Relaxed structures: Immm CsS(010) on P63/mmc WSe2(0001)

2 cells of CsS(010) on 9 of WSe2(0001), with [101] along [11-20]; the film is strained by −3.5% and −3.6% in the plane and +3.4% along its normal. The learned potential PET-MAD placed the film on the substrate, for up to three pairs of terminations. DFT then relaxed up to 6 Å on each side of the interface, with the rest of the substrate held and the rest of the film rigid, and the same atoms of each slab alone.

The interface (20 Cs, 20 S, 72 Se and 36 W atoms), relaxed in r2SCAN+rVV10:
148
Lattice="9.8979 0 0 -4.949 8.5719 0 0 0 57.6" pbc="T T F"
Se 1.656 0.946 7.27
Se 4.955 0.946 7.27
Se 8.255 0.946 7.27
Se 0.006 3.803 7.27
Se 3.306 3.803 7.27
Se 6.605 3.803 7.27
Se -1.643 6.66 7.27
Se 1.656 6.66 7.27
Se 4.955 6.66 7.27
W 0.004 1.898 8.934
W 3.303 1.898 8.934
W 6.602 1.898 8.934
W -1.646 4.755 8.934
W 1.653 4.755 8.934
W 4.953 4.755 8.934
W -3.296 7.613 8.934
W 0.004 7.613 8.934
W 3.303 7.613 8.934
Se 1.654 0.945 10.594
Se 4.953 0.945 10.594
Se 8.252 0.945 10.594
Se 0.004 3.802 10.594
Se 3.303 3.802 10.594
Se 6.603 3.802 10.594
Se -1.646 6.66 10.594
Se 1.653 6.66 10.594
Se 4.953 6.66 10.594
Se 0 1.905 13.91
Se 3.299 1.905 13.91
Se 6.599 1.905 13.91
Se -1.65 4.762 13.91
Se 1.65 4.762 13.91
Se 4.949 4.762 13.91
Se -3.299 7.619 13.91
Se 0 7.619 13.91
Se 3.299 7.619 13.91
W 1.65 0.952 15.577
W 4.949 0.952 15.577
W 8.248 0.952 15.577
W 0 3.81 15.577
W 3.299 3.81 15.577
W 6.599 3.81 15.577
W -1.65 6.667 15.577
W 1.65 6.667 15.577
W 4.949 6.667 15.577
Se 0 1.905 17.243
Se 3.299 1.905 17.243
Se 6.599 1.905 17.243
Se -1.65 4.762 17.243
Se 1.65 4.762 17.243
Se 4.949 4.762 17.243
Se -3.299 7.619 17.243
Se 0 7.619 17.243
Se 3.299 7.619 17.243
Se 1.65 0.952 20.452
Se 4.949 0.952 20.452
Se 8.248 0.952 20.452
Se 0 3.81 20.452
Se 3.299 3.81 20.452
Se 6.599 3.81 20.452
Se -1.65 6.667 20.452
Se 1.65 6.667 20.452
Se 4.949 6.667 20.452
W 0 1.905 22.118
W 3.299 1.905 22.118
W 6.599 1.905 22.118
W -1.65 4.762 22.118
W 1.65 4.762 22.118
W 4.949 4.762 22.118
W -3.299 7.619 22.118
W 0 7.619 22.118
W 3.299 7.619 22.118
Se 1.65 0.952 23.785
Se 4.949 0.952 23.785
Se 8.248 0.952 23.785
Se 0 3.81 23.785
Se 3.299 3.81 23.785
Se 6.599 3.81 23.785
Se -1.65 6.667 23.785
Se 1.65 6.667 23.785
Se 4.949 6.667 23.785
Se 6.595 1.905 27.047
Se -0.002 1.909 27.061
Se 3.288 1.908 27.06
Se -1.65 4.767 27.057
Se 1.643 4.765 27.06
Se 4.94 4.768 27.06
Se -3.305 7.622 27.068
Se -0.005 7.616 27.058
Se 3.294 7.618 27.06
W 1.643 0.956 28.731
W 4.945 0.953 28.715
W 8.243 0.954 28.721
W -0.005 3.814 28.729
W 3.291 3.813 28.725
W 6.596 3.811 28.715
W -1.652 6.667 28.73
W 1.643 6.668 28.729
W 4.942 6.67 28.731
Se -0.014 1.907 30.393
Se 3.298 1.907 30.392
Se 6.591 1.908 30.371
Se -1.66 4.758 30.395
Se 1.646 4.763 30.396
Se 4.946 4.761 30.392
Se -3.302 7.62 30.4
Se -0.002 7.628 30.395
Se 3.29 7.628 30.393
S 7.412 1.402 33.296
S 0.041 5.656 33.268
Cs 4.399 0.264 34.162
Cs 0.627 2.455 34.166
Cs 6.891 4.579 34.162
Cs 3.107 6.749 34.161
S 7.53 1.33 35.396
S 0.053 5.651 35.371
S 2.538 1.361 36.932
S 5.013 5.647 36.932
Cs 9.365 0.277 38.039
Cs 5.617 2.441 38.029
Cs 1.935 4.567 38.023
Cs -1.809 6.728 38.032
S 2.538 1.361 39.046
S 5.012 5.647 39.046
S 7.487 1.362 40.734
S 0.063 5.648 40.734
Cs 4.422 0.265 41.79
Cs 0.65 2.455 41.783
Cs 6.897 4.551 41.79
Cs 3.125 6.741 41.783
S 7.487 1.361 42.838
S 0.064 5.647 42.838
S 2.538 1.362 44.526
S 5.012 5.648 44.526
Cs 9.369 0.276 45.547
Cs 5.606 2.447 45.541
Cs 1.946 4.561 45.547
Cs -1.818 6.733 45.541
S 2.539 1.36 46.639
S 5.013 5.646 46.639
S 7.477 1.364 48.205
S 0.054 5.65 48.205
Cs 4.469 0.246 49.371
Cs 0.599 2.482 49.357
Cs 6.944 4.532 49.371
Cs 3.073 6.768 49.357
S 7.484 1.364 50.325
S 0.061 5.65 50.325

The strained slab of Immm CsS(010) alone (20 Cs and 20 S atoms), relaxed in r2SCAN+rVV10:
40
Lattice="9.8979 0 0 -4.949 8.5719 0 0 0 30.24" pbc="T T F"
S 7.487 1.357 6.562
S 0.063 5.644 6.562
Cs 4.47 0.242 7.541
Cs 0.606 2.473 7.542
Cs 6.944 4.528 7.541
Cs 3.08 6.759 7.542
S 7.487 1.358 8.677
S 0.063 5.644 8.677
S 2.541 1.359 10.266
S 5.016 5.645 10.266
Cs 9.358 0.28 11.356
Cs 5.621 2.438 11.358
Cs 1.935 4.566 11.356
Cs -1.802 6.724 11.358
S 2.541 1.359 12.379
S 5.015 5.645 12.379
S 7.49 1.36 14.067
S 0.066 5.646 14.067
Cs 4.425 0.262 15.123
Cs 0.653 2.453 15.116
Cs 6.899 4.548 15.123
Cs 3.128 6.739 15.116
S 7.49 1.359 16.17
S 0.066 5.645 16.17
S 2.541 1.36 17.858
S 5.015 5.646 17.858
Cs 9.372 0.273 18.879
Cs 5.608 2.445 18.874
Cs 1.948 4.559 18.879
Cs -1.815 6.73 18.874
S 2.541 1.358 19.971
S 5.016 5.644 19.971
S 7.48 1.362 21.538
S 0.057 5.648 21.538
Cs 4.472 0.243 22.703
Cs 0.602 2.48 22.689
Cs 6.947 4.529 22.703
Cs 3.076 6.766 22.689
S 7.487 1.361 23.657
S 0.063 5.647 23.657
